Relaxed structures from a DFT study of the Σ59 (7-13)[11-2] symmetric tilt grain boundary in CsCl-type RuAl

They can include metastable forms and reference structures, such as a clean host or a free molecule. Learned potentials proposed many of the starting structures, and made any amorphous part.

One form of the boundary (60 Al and 60 Ru atoms), relaxed in r2SCAN:
120
Lattice="7.3069 0 0 1.2178 9.3542 0 0 0 23.9242" pbc="T T T"
Ru 6.059 3.94 0.03
Al 2.356 7.267 0.285
Ru 4.803 1.219 0.464
Al 1.141 4.548 0.704
Ru 4.799 7.871 0.857
Al 7.23 1.877 1.068
Ru 3.592 5.199 1.186
Al 7.234 8.521 1.411
Ru 2.382 2.481 1.712
Al 6.012 5.809 1.846
Ru 2.359 9.181 2.044
Al 4.896 3.179 2.08
Ru 1.096 6.465 2.43
Al 3.552 0.32 2.597
Ru 7.276 3.756 2.916
Al 3.54 7.081 2.951
Ru 5.95 1.095 3.197
Al 2.383 4.549 3.273
Ru 6.035 7.757 3.613
Al 1.06 1.603 3.829
Ru 4.777 4.919 3.918
Al 1.179 8.334 4.016
Ru 3.522 2.366 4.084
Al 7.101 5.73 4.746
Al 6.052 2.926 5.077
Ru 3.507 9.085 5.228
Al 4.82 0.337 5.286
Ru 2.26 6.297 5.302
Al 4.622 6.869 5.311
Ru 1.245 3.683 5.378
Ru 3.704 2.592 6.366
Al 1.305 8.404 6.587
Ru 5.063 4.867 6.71
Al 1.293 1.618 6.779
Ru 6.165 7.778 6.914
Ru 6.102 1.238 7.284
Al 2.541 4.635 7.316
Ru 7.233 3.947 7.44
Al 3.658 7.159 7.658
Al 3.708 0.461 7.905
Ru 1.216 6.524 8.161
Ru 2.486 9.253 8.539
Al 4.934 3.168 8.556
Al 6.127 5.965 8.816
Ru 2.467 2.556 8.878
Al 7.35 8.622 9.113
Ru 3.72 5.271 9.375
Al 7.344 1.977 9.481
Ru 4.92 7.995 9.698
Al 1.245 4.609 9.85
Ru 4.929 1.279 10.11
Al 2.482 7.34 10.284
Ru 6.171 4.024 10.523
Al 2.488 0.69 10.69
Ru 7.376 6.696 10.906
Al 3.694 3.338 11.055
Ru 0.054 0.039 11.255
Al 4.939 6.102 11.474
Ru 1.274 2.75 11.639
Al 6.148 8.753 11.859
Ru 2.465 5.414 11.992
Al 6.168 2.087 12.247
Ru 3.722 8.135 12.427
Al 7.384 4.806 12.666
Ru 3.725 1.483 12.819
Al 1.295 7.478 13.031
Ru 4.932 4.155 13.148
Al 1.291 0.834 13.374
Ru 6.143 6.874 13.675
Al 2.513 3.545 13.808
Ru 6.166 0.174 14.006
Al 3.629 6.175 14.042
Ru 7.429 2.889 14.392
Al 4.973 9.035 14.559
Al 4.985 2.273 14.913
Ru 1.249 5.598 14.878
Al 6.141 4.805 15.235
Ru 2.575 8.26 15.159
Ru 2.49 1.598 15.575
Al 7.465 7.751 15.791
Ru 3.748 4.435 15.881
Al 7.346 1.02 15.979
Ru 5.003 6.989 16.046
Al 1.424 3.624 16.708
Al 2.473 6.428 17.039
Ru 5.018 0.269 17.19
Al 3.705 9.017 17.248
Al 3.903 2.485 17.273
Ru 6.265 3.057 17.264
Ru 7.28 5.672 17.34
Ru 4.82 6.762 18.329
Al 7.22 0.95 18.549
Ru 3.461 4.488 18.672
Al 7.232 7.737 18.741
Ru 2.36 1.576 18.876
Ru 2.423 8.117 19.246
Al 5.983 4.72 19.278
Ru 1.292 5.408 19.402
Al 4.867 2.195 19.62
Al 4.817 8.893 19.867
Ru 7.308 2.83 20.123
Ru 6.039 0.102 20.502
Al 3.59 6.186 20.518
Al 2.398 3.389 20.778
Ru 6.058 6.798 20.841
Al 1.175 0.733 21.075
Ru 4.805 4.083 21.337
Al 1.181 7.377 21.443
Ru 3.604 1.36 21.66
Al 7.279 4.745 21.812
Ru 3.596 8.075 22.072
Al 6.043 2.014 22.246
Ru 2.353 5.33 22.485
Al 6.037 8.664 22.652
Ru 1.148 2.658 22.868
Al 4.83 6.016 23.017
Ru 8.47 9.315 23.217
Al 3.586 3.252 23.436
Ru 7.251 6.604 23.601
Al 2.377 0.601 23.821

One form of the boundary (62 Al and 62 Ru atoms), relaxed in r2SCAN:
124
Lattice="7.3069 0 0 1.2178 9.3542 0 0 0 24.6812" pbc="T T T"
Ru 6.062 3.989 0.07
Al 2.395 7.334 0.287
Ru 4.814 1.275 0.503
Al 1.149 4.597 0.691
Ru 4.813 7.956 0.922
Al 7.25 1.9 1.063
Ru 3.586 5.265 1.259
Al 7.246 8.609 1.48
Ru 2.419 2.565 1.6
Al 6.004 5.876 1.843
Al 4.845 3.22 2.136
Ru 2.373 9.212 2.091
Ru 1.164 6.526 2.395
Al 3.554 0.484 2.67
Ru 7.227 3.755 2.815
Al 3.56 7.16 3.075
Ru 5.977 1.164 3.352
Al 2.343 4.495 3.362
Al 1.335 1.804 3.65
Ru 6 7.841 3.658
Ru 4.753 5.039 3.978
Al 1.199 8.264 4.132
Ru 3.676 2.493 4.316
Al 7.214 5.684 4.266
Ru 3.427 9.137 5.23
Al 5.984 3.367 5.387
Al 4.643 0.304 5.493
Ru 7.124 1.098 5.49
Ru 1.174 3.579 5.496
Ru 2.246 6.237 5.462
Al 4.685 6.951 5.505
Ru 3.744 2.503 6.667
Al 7.297 5.639 6.736
Al 1.363 8.263 6.832
Ru 4.838 4.998 6.977
Al 1.426 1.735 7.283
Ru 6.092 7.812 7.315
Ru 6.073 1.115 7.63
Al 2.413 4.483 7.612
Al 3.67 7.079 7.982
Ru 7.315 3.704 8.169
Al 3.678 0.474 8.368
Ru 1.254 6.512 8.581
Al 4.937 3.176 8.851
Ru 2.474 9.177 8.911
Al 6.087 5.836 9.14
Ru 2.496 2.524 9.358
Al 7.334 8.576 9.506
Ru 3.671 5.209 9.73
Al 7.345 1.865 9.925
Ru 4.909 7.923 10.071
Al 1.234 4.561 10.284
Ru 4.916 1.245 10.5
Al 2.495 7.289 10.71
Ru 6.149 3.952 10.916
Al 2.49 0.617 11.094
Ru 7.347 6.646 11.258
Al 3.708 3.301 11.496
Ru 1.266 9.335 11.666
Al 4.897 6.009 11.824
Ru 1.269 2.672 12.066
Al 6.137 8.71 12.24
Ru 2.463 5.365 12.411
Al 6.13 2.02 12.627
Ru 3.711 8.079 12.844
Al 7.376 4.757 13.031
Ru 3.712 1.398 13.263
Al 1.275 7.454 13.404
Ru 4.939 4.089 13.6
Al 1.278 0.746 13.821
Ru 6.106 6.79 13.941
Al 2.521 3.478 14.184
Ru 6.152 0.142 14.431
Al 3.679 6.134 14.477
Ru 7.361 2.828 14.735
Al 4.971 8.87 15.011
Ru 1.298 5.6 15.155
Al 4.965 2.195 15.416
Al 6.182 4.859 15.703
Ru 2.548 8.19 15.692
Ru 2.525 1.513 15.998
Al 7.19 7.551 15.99
Ru 3.772 4.315 16.319
Al 7.325 1.09 16.472
Al 1.311 3.67 16.606
Ru 4.849 6.861 16.656
Ru 5.098 0.217 17.57
Al 2.54 5.988 17.727
Al 3.84 2.403 17.846
Ru 6.279 3.117 17.803
Ru 7.35 5.776 17.837
Ru 1.401 8.257 17.831
Al 3.882 9.05 17.834
Ru 4.781 6.851 19.007
Al 1.227 3.715 19.077
Al 7.161 1.092 19.172
Ru 3.687 4.356 19.317
Al 7.098 7.619 19.624
Ru 2.433 1.543 19.656
Al 6.112 4.872 19.952
Ru 2.451 8.239 19.971
Al 4.855 2.276 20.322
Ru 1.21 5.65 20.509
Al 4.847 8.88 20.709
Ru 7.27 2.842 20.921
Al 3.588 6.178 21.192
Ru 6.051 0.177 21.251
Al 2.438 3.519 21.481
Ru 6.028 6.83 21.698
Al 1.19 0.778 21.846
Ru 4.854 4.145 22.07
Al 1.18 7.489 22.266
Ru 3.615 1.431 22.412
Al 7.29 4.793 22.625
Ru 3.609 8.109 22.84
Al 6.029 2.065 23.05
Ru 2.375 5.403 23.256
Al 6.034 8.738 23.435
Ru 1.178 2.709 23.599
Al 4.817 6.053 23.836
Ru 7.259 0.02 24.007
Al 3.628 3.345 24.165
Ru 7.256 6.682 24.407
Al 2.388 0.644 24.581

One form of the boundary (126 Al and 126 Ru atoms), relaxed in r2SCAN:
252
Lattice="14.6138 0 0 1.2178 9.3542 0 0 0 25.1356" pbc="T T T"
Ru 5.382 4.061 0.098
Ru 12.695 4.067 0.092
Al 1.732 7.382 0.298
Al 9.031 7.397 0.321
Ru 4.169 1.38 0.485
Ru 11.478 1.378 0.483
Al 7.81 4.709 0.702
Al 15.129 4.712 0.683
Ru 4.16 8.029 0.882
Ru 11.466 8.039 0.888
Al 13.91 2.016 1.05
Al 6.587 2.013 1.08
Ru 2.948 5.345 1.3
Ru 10.247 5.35 1.291
Al 6.584 8.673 1.496
Al 13.898 8.669 1.47
Ru 1.75 2.642 1.626
Ru 9.032 2.647 1.631
Al 12.692 5.993 1.842
Al 5.377 5.983 1.853
Ru 1.708 9.283 2.021
Ru 9.001 9.295 2.05
Al 4.145 3.267 2.249
Al 11.449 3.273 2.226
Ru 7.802 6.617 2.486
Ru 15.114 6.627 2.482
Al 2.935 0.54 2.594
Al 10.233 0.564 2.605
Ru 6.557 3.934 2.817
Ru 13.887 3.933 2.801
Al 2.937 7.285 3.02
Al 10.234 7.295 3.029
Ru 12.668 1.218 3.21
Ru 5.334 1.214 3.264
Al 1.685 4.529 3.375
Al 8.983 4.53 3.388
Al 0.517 1.845 3.603
Al 7.812 1.862 3.662
Ru 5.365 7.858 3.672
Ru 12.686 7.9 3.654
Ru 11.443 5.23 3.938
Ru 4.111 5.194 4.014
Al 7.768 8.501 4.25
Al 15.077 8.568 4.24
Ru 10.207 2.384 4.378
Ru 2.908 2.394 4.457
Al 6.561 5.801 4.614
Al 13.838 5.82 4.583
Al 12.561 3.206 4.83
Ru 2.895 9.228 4.837
Ru 10.2 9.204 4.844
Al 5.342 3.222 4.908
Ru 1.699 6.537 5.157
Ru 9.031 6.503 5.196
Al 4.163 0.308 5.398
Al 11.498 0.366 5.377
Ru 7.768 3.609 5.523
Ru 15.009 3.583 5.476
Al 4.177 7.035 5.698
Al 11.502 7.064 5.656
Ru 6.622 1.177 5.846
Ru 13.985 1.305 5.841
Al 10.176 4.342 5.79
Ru 2.725 4.302 5.962
Ru 13.821 7.791 6.845
Al 9.094 1.718 6.876
Ru 12.56 4.967 6.918
Al 15 5.593 6.947
Ru 6.503 7.754 6.855
Al 1.844 1.67 7.046
Ru 4.294 2.25 6.984
Ru 11.535 2.306 6.988
Ru 5.3 4.945 6.958
Al 7.729 5.576 6.975
Al 1.774 8.379 6.965
Al 9.073 8.373 6.966
Ru 6.751 1.119 8.163
Ru 14.02 1.065 8.156
Al 3.152 4.278 8.231
Al 10.39 4.294 8.221
Ru 0.69 3.613 8.341
Al 4.395 7.013 8.326
Al 11.684 7.021 8.302
Ru 7.964 3.594 8.384
Al 11.613 0.268 8.525
Al 4.331 0.257 8.554
Ru 1.902 6.424 8.661
Ru 9.194 6.447 8.694
Al 12.867 3.184 9.02
Al 5.544 3.179 9.057
Ru 3.054 9.149 9.067
Ru 10.352 9.174 9.057
Al 6.766 5.729 9.401
Al 14.072 5.731 9.392
Ru 3.146 2.316 9.588
Ru 10.461 2.326 9.586
Al 15.299 8.402 9.742
Al 7.988 8.425 9.752
Ru 4.366 5.176 10.038
Ru 11.665 5.178 10.008
Al 0.727 1.836 10.229
Al 8.05 1.835 10.277
Ru 5.576 7.829 10.319
Ru 12.877 7.836 10.297
Al 1.88 4.476 10.549
Al 9.19 4.477 10.566
Ru 5.57 1.154 10.689
Ru 12.863 1.154 10.673
Al 3.101 7.238 10.891
Al 10.418 7.242 10.89
Ru 14.087 3.859 11.129
Ru 6.781 3.86 11.156
Al 3.121 0.493 11.332
Al 10.424 0.496 11.333
Ru 8.014 6.56 11.484
Ru 15.311 6.556 11.474
Al 4.352 3.205 11.723
Al 11.665 3.221 11.712
Ru 9.216 9.247 11.909
Ru 1.901 9.255 11.891
Al 5.591 5.925 12.126
Al 12.891 5.92 12.105
Ru 1.932 2.587 12.308
Ru 9.249 2.591 12.329
Al 6.799 8.62 12.48
Al 14.098 8.623 12.46
Ru 3.137 5.287 12.659
Ru 10.45 5.293 12.666
Al 6.801 1.957 12.889
Al 14.1 1.972 12.866
Ru 4.354 7.976 13.051
Ru 11.662 7.975 13.053
Al 0.702 4.642 13.25
Al 8.021 4.646 13.27
Ru 4.365 1.315 13.456
Ru 11.672 1.325 13.45
Al 1.922 7.338 13.618
Al 9.245 7.341 13.648
Ru 5.585 4.005 13.859
Ru 12.884 4.01 13.868
Al 1.934 0.686 14.038
Al 9.247 0.682 14.063
Ru 6.799 6.708 14.199
Ru 14.082 6.713 14.193
Al 3.14 3.362 14.41
Al 10.454 3.371 14.421
Ru 6.831 0.06 14.618
Ru 14.124 0.071 14.588
Al 4.383 6.082 14.794
Al 11.687 6.087 14.817
Ru 0.717 2.727 15.05
Ru 8.03 2.737 15.053
Al 5.598 8.79 15.172
Al 12.897 8.814 15.162
Ru 1.945 5.421 15.369
Ru 9.274 5.42 15.385
Al 5.597 2.059 15.597
Al 12.895 2.069 15.588
Ru 3.164 8.136 15.778
Ru 10.498 8.14 15.832
Al 14.147 4.825 15.943
Al 6.849 4.825 15.955
Ru 3.145 1.454 16.222
Ru 10.467 1.496 16.24
Al 8.019 7.492 16.23
Al 15.315 7.509 16.171
Ru 4.389 4.124 16.506
Ru 11.721 4.161 16.582
Al 0.754 0.786 16.807
Al 8.064 0.854 16.818
Ru 5.624 6.97 16.946
Ru 12.923 6.96 17.025
Al 1.994 3.535 17.151
Al 9.271 3.554 17.182
Ru 5.632 0.15 17.412
Ru 12.937 0.126 17.405
Al 3.27 6.148 17.398
Al 10.489 6.132 17.476
Ru 14.133 2.817 17.724
Ru 6.8 2.852 17.764
Al 4.333 8.989 17.945
Ru 0.823 5.772 18.044
Al 11.669 9.046 17.966
Ru 8.064 5.745 18.091
Al 4.329 2.291 18.224
Al 11.655 2.319 18.265
Al 5.656 5.012 18.357
Ru 1.846 8.05 18.408
Ru 9.209 8.177 18.414
Ru 13.107 5.052 18.53
Ru 2.01 1.563 19.413
Ru 9.329 1.601 19.423
Al 6.737 7.636 19.444
Al 6.758 0.982 19.534
Al 14.058 0.975 19.533
Al 0.832 3.762 19.515
Al 8.102 3.778 19.543
Ru 3.271 4.387 19.486
Ru 10.532 4.409 19.526
Ru 4.297 7.048 19.556
Ru 11.538 7.104 19.551
Al 13.988 7.685 19.613
Ru 9.081 8.236 20.731
Ru 1.812 8.289 20.724
Al 5.441 5.06 20.789
Al 12.68 5.077 20.799
Al 4.148 2.334 20.869
Al 11.437 2.342 20.894
Ru 15.142 5.741 20.909
Ru 7.868 5.76 20.952
Al 4.219 9.086 21.093
Al 11.501 9.098 21.121
Ru 13.93 2.93 21.229
Ru 6.637 2.907 21.262
Ru 5.48 0.18 21.625
Ru 12.778 0.205 21.635
Al 2.964 6.17 21.588
Al 10.287 6.175 21.625
Al 1.759 3.623 21.96
Al 9.065 3.625 21.968
Ru 5.371 7.029 22.154
Ru 12.685 7.038 22.156
Al 7.843 0.929 22.319
Al 0.533 0.952 22.309
Ru 4.167 4.177 22.576
Ru 11.466 4.178 22.606
Al 7.782 7.519 22.844
Al 15.104 7.519 22.797
Ru 2.955 1.518 22.865
Ru 10.255 1.525 22.887
Al 6.642 4.877 23.134
Al 13.952 4.878 23.117
Ru 2.968 8.201 23.241
Ru 10.261 8.201 23.257
Al 5.414 2.112 23.458
Al 12.731 2.117 23.459
Ru 1.745 5.495 23.697
Ru 9.051 5.494 23.724
Al 5.408 8.858 23.901
Al 12.71 8.861 23.9
Ru 0.52 2.798 24.041
Ru 7.818 2.795 24.052
Al 4.167 6.134 24.28
Al 11.479 6.149 24.29
Ru 6.616 0.108 24.477
Ru 13.931 0.099 24.459
Al 2.94 3.434 24.673
Al 10.24 3.429 24.694
Ru 6.583 6.763 24.897
Ru 13.9 6.768 24.876
Al 1.734 0.731 25.028
Al 9.032 0.734 25.048

One form of the boundary (62 Al and 62 Ru atoms), relaxed in r2SCAN:
124
Lattice="7.3069 0 0 1.2178 9.3542 0 0 0 24.6815" pbc="T T T"
Ru 6.67 8.667 0.06
Al 1.785 2.658 0.276
Ru 5.422 5.953 0.493
Al 1.757 9.275 0.68
Ru 4.203 3.28 0.912
Al 7.858 6.578 1.053
Ru 2.976 0.588 1.249
Al 6.637 3.932 1.47
Ru 3.027 7.242 1.59
Al 5.394 1.2 1.833
Ru 1.763 4.536 2.08
Al 5.453 7.898 2.126
Ru 0.554 1.849 2.385
Al 4.162 5.162 2.66
Ru 7.835 8.432 2.805
Al 2.95 2.484 3.065
Ru 6.585 5.841 3.341
Al 2.951 9.173 3.352
Ru 5.39 3.165 3.647
Al 1.942 6.481 3.639
Ru 4.143 0.363 3.967
Al 0.589 3.588 4.121
Al 6.604 1.008 4.256
Ru 4.283 7.171 4.306
Ru 2.817 4.46 5.217
Al 6.593 8.044 5.373
Ru 1.637 1.56 5.451
Al 4.076 2.274 5.495
Al 5.252 4.981 5.483
Ru 7.733 5.776 5.481
Ru 1.783 8.256 5.486
Al 6.689 0.962 6.726
Ru 4.354 7.181 6.657
Al 0.755 3.586 6.821
Ru 4.23 0.32 6.966
Ru 5.484 3.134 7.304
Al 2.036 6.412 7.272
Ru 6.683 5.791 7.621
Al 3.022 9.159 7.601
Al 3.062 2.401 7.972
Ru 7.925 8.381 8.158
Al 4.288 5.151 8.359
Ru 0.647 1.835 8.57
Al 5.547 7.853 8.841
Ru 1.866 4.499 8.9
Al 5.479 1.158 9.13
Ru 3.106 7.201 9.347
Al 6.726 3.899 9.496
Ru 3.063 0.531 9.719
Al 7.955 6.542 9.915
Ru 4.302 3.246 10.061
Al 1.844 9.237 10.274
Ru 5.526 5.921 10.49
Al 1.887 2.611 10.699
Ru 6.759 8.628 10.905
Al 3.1 5.293 11.084
Ru 6.739 1.968 11.248
Al 4.318 7.978 11.485
Ru 0.658 4.657 11.656
Al 4.289 1.331 11.814
Ru 1.879 7.348 12.056
Al 5.529 4.032 12.23
Ru 1.855 0.687 12.401
Al 6.74 6.697 12.617
Ru 3.103 3.402 12.833
Al 6.768 0.08 13.021
Ru 4.322 6.074 13.252
Al 0.667 2.777 13.394
Ru 5.549 8.766 13.589
Al 1.888 5.422 13.811
Ru 5.498 2.112 13.93
Al 3.131 8.155 14.173
Ru 6.762 4.818 14.421
Al 3.072 1.457 14.467
Ru 7.971 7.505 14.725
Al 4.363 4.192 15.001
Ru 0.69 0.922 15.145
Al 5.575 6.871 15.406
Al 5.574 0.181 15.693
Ru 1.94 3.513 15.682
Al 6.583 2.873 15.98
Ru 3.135 6.19 15.988
Ru 4.382 8.991 16.308
Al 7.935 5.767 16.462
Ru 4.241 2.184 16.646
Al 1.92 8.346 16.596
Ru 5.707 4.894 17.558
Al 1.932 1.31 17.714
Ru 6.741 1.099 17.827
Ru 0.792 3.579 17.822
Al 3.273 4.373 17.823
Al 4.449 7.08 17.836
Ru 6.888 7.795 17.792
Ru 4.171 2.173 18.997
Al 1.835 8.393 19.067
Al 7.769 5.769 19.162
Ru 4.295 9.034 19.307
Al 6.488 2.942 19.613
Ru 3.041 6.22 19.645
Al 5.502 0.195 19.942
Ru 1.842 3.564 19.961
Al 5.463 6.954 20.313
Ru 0.6 0.974 20.499
Al 4.237 4.203 20.699
Ru 7.878 7.519 20.911
Al 2.978 1.501 21.182
Ru 6.658 4.855 21.241
Al 3.045 8.196 21.471
Ru 5.418 2.154 21.688
Al 1.798 5.456 21.836
Ru 5.462 8.823 22.06
Al 0.57 2.813 22.256
Ru 4.223 6.109 22.402
Al 6.68 0.117 22.615
Ru 2.999 3.433 22.831
Al 6.637 6.743 23.04
Ru 1.765 0.726 23.246
Al 5.424 4.061 23.425
Ru 1.785 7.387 23.589
Al 4.207 1.377 23.826
Ru 7.866 4.697 23.997
Al 4.235 8.023 24.155
Ru 6.646 2.006 24.396
Al 2.995 5.322 24.571

One form of the boundary (118 Al and 118 Ru atoms), relaxed in r2SCAN:
236
Lattice="8.5247 9.3542 0 -6.0891 9.3542 0 0 0 23.568" pbc="T T T"
Al -0.678 8.658 0.173
Al 6.633 8.66 0.192
Ru 1.721 2.608 0.428
Ru 2.945 11.955 0.433
Al -1.914 5.938 0.596
Al 5.389 5.916 0.625
Ru -5.575 9.259 0.835
Ru 1.713 9.28 0.859
Al -1.943 12.565 0.964
Al 5.373 12.559 1.007
Ru 1.729 15.927 1.146
Ru 0.499 6.615 1.155
Al -3.162 9.944 1.362
Al 4.164 9.942 1.4
Ru -0.701 3.863 1.613
Al -4.371 7.182 1.734
Ru 0.499 13.171 1.668
Al 2.93 7.186 1.757
Al 1.748 4.572 2.019
Ru -0.73 10.538 2.028
Ru 6.612 10.548 2.026
Al 2.994 13.891 2.04
Ru -1.899 7.94 2.339
Ru 5.389 7.871 2.305
Al 0.48 1.775 2.578
Al 1.726 11.133 2.608
Ru -3.117 5.07 2.745
Ru 4.176 4.973 2.784
Al 1.692 17.805 2.948
Al 0.508 8.477 3
Al -0.707 5.868 3.223
Ru -3.176 11.873 3.191
Ru 4.125 11.871 3.234
Al 0.505 15.237 3.242
Ru -4.346 9.154 3.521
Ru 2.974 9.158 3.586
Al -1.917 3.015 3.774
Ru 1.701 6.293 3.892
Al -0.676 12.231 3.915
Ru 2.928 15.662 3.875
Al 5.44 9.716 4.021
Al 4.124 6.977 4.137
Ru 0.547 3.775 4.163
Al -3.181 7.029 4.152
Ru -1.913 9.812 4.157
Ru 1.75 13.185 4.19
Ru 7.743 10.454 5.222
Al 4.244 13.788 5.246
Al 3.012 4.408 5.253
Ru -1.829 5.038 5.345
Ru -0.807 7.659 5.305
Ru 6.472 7.662 5.313
Al -4.294 11.046 5.313
Al 3.008 11.066 5.344
Al 2.842 17.623 5.325
Al 1.664 8.225 5.355
Ru -0.639 14.359 5.351
Ru 0.524 10.422 5.603
Ru 0.654 3.882 6.476
Ru 1.872 13.211 6.495
Al -3.023 7.02 6.585
Al 4.285 7.022 6.579
Al -1.741 9.747 6.654
Al 5.577 9.738 6.662
Ru 1.859 6.276 6.78
Ru 3.072 15.66 6.755
Al -1.757 3.005 6.886
Al -0.546 12.391 6.951
Ru -4.224 9.169 7.055
Ru 3.093 9.164 7.063
Al -0.581 5.909 7.439
Ru -3.053 11.896 7.39
Ru 4.263 11.91 7.405
Al 0.638 15.257 7.425
Al 0.637 8.481 7.727
Al 1.862 17.805 7.744
Ru -2.978 5.053 7.942
Ru 4.325 5.069 7.963
Al 0.665 1.826 8.08
Al 1.852 11.15 8.05
Ru -1.766 7.908 8.391
Ru 5.547 7.907 8.39
Al 1.925 4.541 8.649
Ru 6.775 10.565 8.643
Al 3.144 13.915 8.635
Ru -0.551 10.562 8.655
Al -4.235 7.206 8.93
Al 3.074 7.212 8.931
Ru -0.547 3.883 9.046
Ru 0.678 13.239 9.066
Al 4.311 9.974 9.245
Al -2.998 9.975 9.26
Ru 0.661 6.602 9.516
Ru 1.885 15.946 9.523
Al -1.786 12.568 9.675
Al 5.524 12.566 9.67
Ru -5.409 9.295 9.819
Ru 1.893 9.292 9.824
Al -1.76 5.952 10.074
Al -0.544 15.303 10.077
Ru 3.097 11.971 10.234
Ru 1.883 2.62 10.259
Al -0.51 8.681 10.499
Al 6.803 8.675 10.484
Ru 3.127 5.325 10.695
Ru 4.353 14.68 10.693
Al -0.54 1.975 10.818
Al 0.675 11.314 10.825
Ru -2.965 8.023 11.035
Ru 4.338 8.024 11.032
Al 0.691 4.698 11.241
Al 1.909 14.029 11.235
Ru -1.751 10.707 11.431
Ru 5.552 10.703 11.422
Al 1.899 7.396 11.609
Al 3.135 16.763 11.629
Ru -1.76 4.046 11.764
Ru -0.541 13.388 11.77
Al -4.198 10.049 11.976
Al 3.114 10.05 11.957
Ru -0.509 6.754 12.217
Ru 0.715 16.101 12.212
Al -2.953 12.793 12.409
Al 4.35 12.771 12.38
Ru 0.722 9.428 12.643
Ru 8.011 9.45 12.619
Al 4.378 6.143 12.748
Al -2.937 6.149 12.791
Ru 0.707 2.781 12.93
Ru 1.937 12.094 12.939
Al 5.597 8.765 13.146
Al -1.728 8.767 13.184
Ru 3.136 14.845 13.397
Ru 1.936 5.537 13.452
Al -0.494 11.522 13.541
Al 6.806 11.526 13.518
Al -0.558 4.818 13.824
Ru -4.176 8.161 13.81
Ru 3.165 8.171 13.812
Al 0.687 14.136 13.803
Ru -2.954 10.838 14.089
Ru 4.335 10.769 14.123
Al 0.71 7.575 14.392
Al 1.955 16.933 14.362
Ru 5.552 13.639 14.529
Ru -1.741 13.735 14.568
Al 0.744 0.904 14.732
Al 1.927 10.232 14.784
Al 1.931 3.472 15.026
Ru -1.69 6.837 15.018
Ru 5.612 6.836 14.975
Al 3.142 12.841 15.007
Ru 6.781 9.555 15.305
Ru -0.539 9.55 15.37
Al 4.353 15.693 15.558
Ru -0.492 3.047 15.659
Al 3.111 6.477 15.699
Ru 0.735 12.416 15.676
Al -3.004 8.992 15.805
Ru 4.348 8.896 15.941
Al -1.688 11.731 15.921
Al 5.616 11.679 15.936
Ru 1.889 14.934 15.947
Ru 0.686 5.524 15.974
Al -1.808 4.921 17.03
Ru -5.307 8.254 17.006
Al -0.576 14.3 17.037
Al -0.407 1.086 17.109
Ru 3.075 4.35 17.135
Al -0.572 7.642 17.128
Al 6.73 7.662 17.097
Al 0.771 10.484 17.139
Ru -4.037 11.046 17.097
Ru 3.243 11.05 17.089
Ru 4.264 13.671 17.129
Ru 1.911 8.286 17.387
Ru 0.564 5.497 18.279
Ru 1.781 14.827 18.26
Al -3.141 8.971 18.446
Al 4.177 8.962 18.438
Al -1.849 11.687 18.363
Al 5.459 11.689 18.369
Ru -0.637 3.049 18.539
Ru 0.577 12.433 18.564
Al 2.982 6.317 18.735
Al 4.193 15.703 18.67
Ru -0.657 9.544 18.847
Ru 6.659 9.54 18.839
Al 1.797 3.452 19.209
Ru -1.827 6.799 19.189
Ru 5.488 6.812 19.174
Al 3.017 12.799 19.223
Al 0.574 0.903 19.528
Al 1.798 10.227 19.511
Ru -1.889 13.639 19.747
Ru 5.413 13.655 19.726
Al 0.584 7.559 19.834
Al 1.771 16.883 19.864
Ru -3.112 10.802 20.174
Ru 4.201 10.801 20.175
Al -0.709 4.793 20.419
Ru -4.339 8.144 20.427
Ru 2.987 8.147 20.439
Al 0.51 14.167 20.433
Al -0.639 11.497 20.715
Al 6.671 11.502 20.714
Ru 1.758 5.469 20.85
Ru 2.983 14.826 20.83
Al -1.876 8.734 21.029
Al 5.433 8.733 21.044
Ru 0.551 2.763 21.307
Ru 1.774 12.106 21.3
Al -3.088 6.143 21.454
Al 4.222 6.141 21.459
Ru 0.542 9.416 21.608
Ru 7.844 9.414 21.602
Al 2.979 3.406 21.861
Al 4.195 12.756 21.858
Ru -0.661 6.738 22.018
Ru 0.552 16.088 22.043
Al -4.367 10.033 22.268
Al 2.946 10.028 22.283
Ru -1.918 4.028 22.477
Ru -0.692 13.383 22.479
Al 1.761 7.394 22.609
Al 2.975 16.733 22.602
Ru -1.902 10.685 22.816
Ru 5.401 10.686 22.819
Al 0.527 4.679 23.019
Al 1.744 14.01 23.025
Ru -3.116 8.005 23.206
Ru 4.187 8.002 23.215
Al -0.699 1.945 23.413
Al 0.537 11.313 23.393
Ru 4.195 14.662 23.548
Ru 2.976 5.321 23.554
